Relaxed structures: P-3m1 MgBe2N2(0001) on Fd-3m Si(111)

7 cells of MgBe2N2(0001) on 4 of Si(111), with [41-50] along [10-1]; the film is strained by −1.2% and −1.2% in the plane and +0.5% along its normal. The learned potential PET-MAD placed the film on the substrate, for up to three pairs of terminations. DFT then relaxed up to 6 Å on each side of the interface, with the rest of the substrate held and the rest of the film rigid, and the same atoms of each slab alone.

The interface (56 Be, 4 H, 28 Mg, 56 N and 64 Si atoms), relaxed in r2SCAN+rVV10:
208
Lattice="7.6806 0 0 -3.8403 6.6516 0 0 0 60.48" pbc="T T F"
H 0.012 0.006 7.544
H 3.852 0.006 7.544
H -1.909 3.332 7.544
H 1.932 3.332 7.544
Si 0.009 0.004 9.038
Si 3.849 0.004 9.038
Si -1.912 3.33 9.038
Si 1.929 3.33 9.038
Si 1.928 1.111 9.794
Si 5.768 1.111 9.794
Si 0.008 4.437 9.794
Si 3.848 4.437 9.794
Si 1.929 1.112 12.143
Si 5.77 1.112 12.143
Si 0.009 4.438 12.143
Si 3.85 4.438 12.143
Si 0.01 2.22 12.922
Si 3.85 2.22 12.922
Si -1.911 5.546 12.922
Si 1.93 5.546 12.922
Si 0 2.217 15.269
Si 3.84 2.217 15.269
Si -1.92 5.543 15.269
Si 1.92 5.543 15.269
Si 0 0 16.053
Si 3.84 0 16.053
Si -1.92 3.326 16.053
Si 1.92 3.326 16.053
Si 0 0 18.405
Si 3.84 0 18.405
Si -1.92 3.326 18.405
Si 1.92 3.326 18.405
Si 1.92 1.109 19.188
Si 5.76 1.109 19.188
Si 0 4.434 19.188
Si 3.84 4.434 19.188
Si 1.92 1.109 21.54
Si 5.76 1.109 21.54
Si 0 4.434 21.54
Si 3.84 4.434 21.54
Si 0 2.217 22.324
Si 3.84 2.217 22.324
Si -1.92 5.543 22.324
Si 1.92 5.543 22.324
Si 0 2.217 24.676
Si 3.84 2.217 24.676
Si -1.92 5.543 24.676
Si 1.92 5.543 24.676
Si 0 0 25.46
Si 3.84 0 25.46
Si -1.92 3.326 25.46
Si 1.92 3.326 25.46
Si 7.66 0.008 27.808
Si 1.935 3.337 27.808
Si 5.758 3.324 27.848
Si -0.001 6.63 27.808
Si 1.918 1.108 28.523
Si 5.736 1.092 28.612
Si 0.021 4.421 28.612
Si 3.836 4.46 28.612
Si 1.918 1.107 30.875
Si 5.696 1.087 30.979
Si 0.044 4.389 30.978
Si 3.852 4.496 30.978
Si -0.011 2.14 31.631
Si 3.775 2.261 31.632
Si -1.854 5.573 31.633
Si 1.917 5.54 31.935
N 1.916 5.54 33.747
Be 5.152 0.573 33.956
Be 0.251 1.458 33.97
Be 3.055 2.371 33.969
Be 0.759 4.173 33.956
Be 3.679 5.221 33.957
Be -1.397 6.138 33.968
Be 5.757 3.322 34.127
N 3.567 0.747 34.492
N 6.267 1.731 34.508
N 1.401 2.713 34.492
N 4.124 3.676 34.509
N -0.801 4.56 34.509
N -3.059 6.507 34.493
Mg 1.917 1.105 35.827
Mg 6.907 0.232 35.899
Mg 4.653 2.038 35.894
Mg -0.259 3.009 35.894
Mg 2.506 3.871 35.898
Mg -2.485 4.921 35.894
Mg 0.177 5.863 35.899
N 5.21 0.46 37.282
N 0.274 1.429 37.312
N 3.018 2.365 37.311
N 5.757 3.322 37.318
N 0.828 4.28 37.281
N 3.551 5.227 37.282
N -1.384 6.173 37.311
Be 3.553 0.788 37.775
Be 6.305 1.748 37.779
Be 1.373 2.681 37.774
Be 4.118 3.635 37.779
Be -0.835 4.585 37.779
Be 1.916 5.54 37.755
Be -3.017 6.498 37.775
Be 5.208 0.472 39.086
Be 0.271 1.422 39.086
Be 3.014 2.372 39.086
Be 5.757 3.322 39.086
Be 0.819 4.273 39.086
Be 3.562 5.223 39.086
Be -1.375 6.173 39.086
N 3.562 0.788 39.563
N 6.305 1.738 39.563
N 1.367 2.689 39.563
N 4.11 3.639 39.563
N -0.827 4.589 39.563
N 1.916 5.539 39.563
N -3.022 6.49 39.563
Mg 6.854 0.155 40.965
Mg 1.916 1.105 40.965
Mg 4.659 2.055 40.965
Mg -0.278 3.006 40.965
Mg 2.465 3.956 40.965
Mg -2.473 4.906 40.965
Mg 0.27 5.856 40.965
N 5.208 0.472 42.367
N 0.271 1.423 42.367
N 3.014 2.373 42.367
N 5.757 3.323 42.367
N 0.82 4.273 42.367
N 3.563 5.223 42.367
N -1.375 6.174 42.367
Be 3.562 0.789 42.845
Be 6.305 1.739 42.845
Be 1.368 2.689 42.845
Be 4.111 3.639 42.845
Be -0.827 4.59 42.845
Be 1.916 5.54 42.845
Be -3.021 6.49 42.845
Be 5.208 0.472 44.164
Be 0.271 1.422 44.164
Be 3.014 2.372 44.164
Be 5.757 3.322 44.164
Be 0.819 4.273 44.164
Be 3.562 5.223 44.164
Be -1.375 6.173 44.164
N 3.562 0.788 44.641
N 6.305 1.738 44.641
N 1.367 2.689 44.641
N 4.11 3.639 44.641
N -0.827 4.589 44.641
N 1.916 5.539 44.641
N -3.022 6.49 44.641
Mg 6.854 0.155 46.043
Mg 1.916 1.105 46.043
Mg 4.659 2.055 46.043
Mg -0.278 3.006 46.043
Mg 2.465 3.956 46.043
Mg -2.473 4.906 46.043
Mg 0.27 5.856 46.043
N 5.208 0.472 47.445
N 0.271 1.423 47.445
N 3.014 2.373 47.445
N 5.757 3.323 47.445
N 0.82 4.273 47.445
N 3.563 5.223 47.445
N -1.375 6.174 47.445
Be 3.562 0.789 47.923
Be 6.305 1.739 47.923
Be 1.368 2.689 47.923
Be 4.111 3.639 47.923
Be -0.827 4.59 47.923
Be 1.916 5.54 47.923
Be -3.021 6.49 47.923
Be 5.207 0.472 49.227
Be 0.27 1.422 49.227
Be 3.013 2.372 49.227
Be 5.756 3.323 49.227
Be 0.819 4.273 49.227
Be 3.562 5.223 49.227
Be -1.376 6.173 49.227
N 3.562 0.789 49.697
N 6.305 1.739 49.697
N 1.368 2.689 49.697
N 4.111 3.64 49.697
N -0.827 4.59 49.697
N 1.916 5.54 49.697
N -3.021 6.49 49.697
Mg 6.854 0.156 51.102
Mg 1.917 1.106 51.102
Mg 4.66 2.056 51.102
Mg -0.277 3.006 51.102
Mg 2.466 3.957 51.102
Mg -2.472 4.907 51.102
Mg 0.271 5.857 51.102
N 5.209 0.47 52.551
N 0.272 1.42 52.551
N 3.015 2.37 52.551
N 5.758 3.321 52.551
N 0.821 4.271 52.551
N 3.564 5.221 52.551
N -1.374 6.171 52.551
Be 3.563 0.787 52.901
Be 6.306 1.737 52.901
Be 1.368 2.687 52.901
Be 4.111 3.638 52.901
Be -0.826 4.588 52.901
Be 1.917 5.538 52.901
Be -3.02 6.488 52.901

The strained slab of P-3m1 MgBe2N2(0001) alone (56 Be, 28 Mg and 56 N atoms), relaxed in r2SCAN+rVV10:
140
Lattice="7.6806 0 0 -3.8403 6.6516 0 0 0 32" pbc="T T F"
Be 5.207 0.471 6.588
Be 0.27 1.421 6.588
Be 3.013 2.371 6.588
Be 5.755 3.321 6.588
Be 0.818 4.272 6.588
Be 3.561 5.222 6.588
Be -1.376 6.172 6.588
N 3.561 0.788 6.937
N 6.305 1.738 6.937
N 1.367 2.688 6.937
N 4.109 3.639 6.937
N -0.828 4.588 6.937
N 1.915 5.539 6.937
N -3.022 6.489 6.937
Mg 6.853 0.154 8.389
Mg 1.916 1.105 8.389
Mg 4.659 2.055 8.389
Mg -0.279 3.005 8.389
Mg 2.464 3.955 8.389
Mg -2.473 4.905 8.389
Mg 0.27 5.856 8.389
N 5.207 0.471 9.797
N 0.27 1.421 9.797
N 3.013 2.372 9.797
N 5.756 3.322 9.797
N 0.818 4.272 9.797
N 3.562 5.222 9.797
N -1.376 6.173 9.797
Be 3.562 0.788 10.273
Be 6.305 1.738 10.273
Be 1.367 2.689 10.273
Be 4.11 3.639 10.273
Be -0.827 4.589 10.273
Be 1.916 5.539 10.273
Be -3.022 6.489 10.273
Be 5.208 0.471 11.581
Be 0.27 1.422 11.581
Be 3.013 2.372 11.581
Be 5.756 3.322 11.581
Be 0.819 4.272 11.581
Be 3.562 5.223 11.581
Be -1.376 6.173 11.581
N 3.561 0.788 12.059
N 6.304 1.738 12.059
N 1.367 2.688 12.059
N 4.11 3.639 12.059
N -0.828 4.589 12.059
N 1.915 5.539 12.059
N -3.022 6.489 12.059
Mg 6.853 0.155 13.461
Mg 1.915 1.105 13.461
Mg 4.659 2.055 13.461
Mg -0.279 3.005 13.461
Mg 2.464 3.955 13.461
Mg -2.473 4.906 13.461
Mg 0.27 5.856 13.461
N 5.208 0.472 14.863
N 0.27 1.422 14.863
N 3.013 2.372 14.863
N 5.757 3.323 14.863
N 0.819 4.273 14.863
N 3.562 5.223 14.863
N -1.375 6.173 14.863
Be 3.562 0.788 15.34
Be 6.305 1.739 15.34
Be 1.367 2.689 15.34
Be 4.11 3.639 15.34
Be -0.827 4.589 15.34
Be 1.916 5.54 15.34
Be -3.022 6.49 15.34
Be 5.208 0.471 16.659
Be 0.27 1.422 16.659
Be 3.013 2.372 16.659
Be 5.756 3.322 16.659
Be 0.819 4.272 16.659
Be 3.562 5.223 16.659
Be -1.376 6.173 16.659
N 3.561 0.788 17.137
N 6.304 1.738 17.137
N 1.367 2.688 17.137
N 4.11 3.639 17.137
N -0.828 4.589 17.137
N 1.915 5.539 17.137
N -3.022 6.489 17.137
Mg 6.853 0.155 18.539
Mg 1.915 1.105 18.539
Mg 4.659 2.055 18.539
Mg -0.279 3.005 18.539
Mg 2.464 3.955 18.539
Mg -2.473 4.906 18.539
Mg 0.27 5.856 18.539
N 5.208 0.472 19.941
N 0.27 1.422 19.941
N 3.013 2.372 19.941
N 5.757 3.323 19.941
N 0.819 4.273 19.941
N 3.562 5.223 19.941
N -1.375 6.173 19.941
Be 3.562 0.788 20.418
Be 6.305 1.739 20.418
Be 1.367 2.689 20.418
Be 4.11 3.639 20.418
Be -0.827 4.589 20.418
Be 1.916 5.54 20.418
Be -3.022 6.49 20.418
Be 5.207 0.472 21.723
Be 0.269 1.422 21.723
Be 3.013 2.372 21.723
Be 5.756 3.322 21.723
Be 0.818 4.273 21.723
Be 3.561 5.223 21.723
Be -1.377 6.173 21.723
N 3.562 0.788 22.193
N 6.305 1.739 22.193
N 1.367 2.689 22.193
N 4.11 3.639 22.193
N -0.827 4.589 22.193
N 1.916 5.54 22.193
N -3.022 6.49 22.193
Mg 6.854 0.155 23.597
Mg 1.917 1.106 23.597
Mg 4.66 2.056 23.597
Mg -0.278 3.006 23.597
Mg 2.465 3.956 23.597
Mg -2.472 4.907 23.597
Mg 0.271 5.857 23.597
N 5.209 0.47 25.047
N 0.271 1.42 25.047
N 3.014 2.37 25.047
N 5.758 3.321 25.047
N 0.82 4.271 25.047
N 3.563 5.221 25.047
N -1.375 6.171 25.047
Be 3.562 0.787 25.397
Be 6.305 1.737 25.397
Be 1.368 2.687 25.397
Be 4.111 3.637 25.397
Be -0.827 4.588 25.397
Be 1.917 5.538 25.397
Be -3.021 6.488 25.397
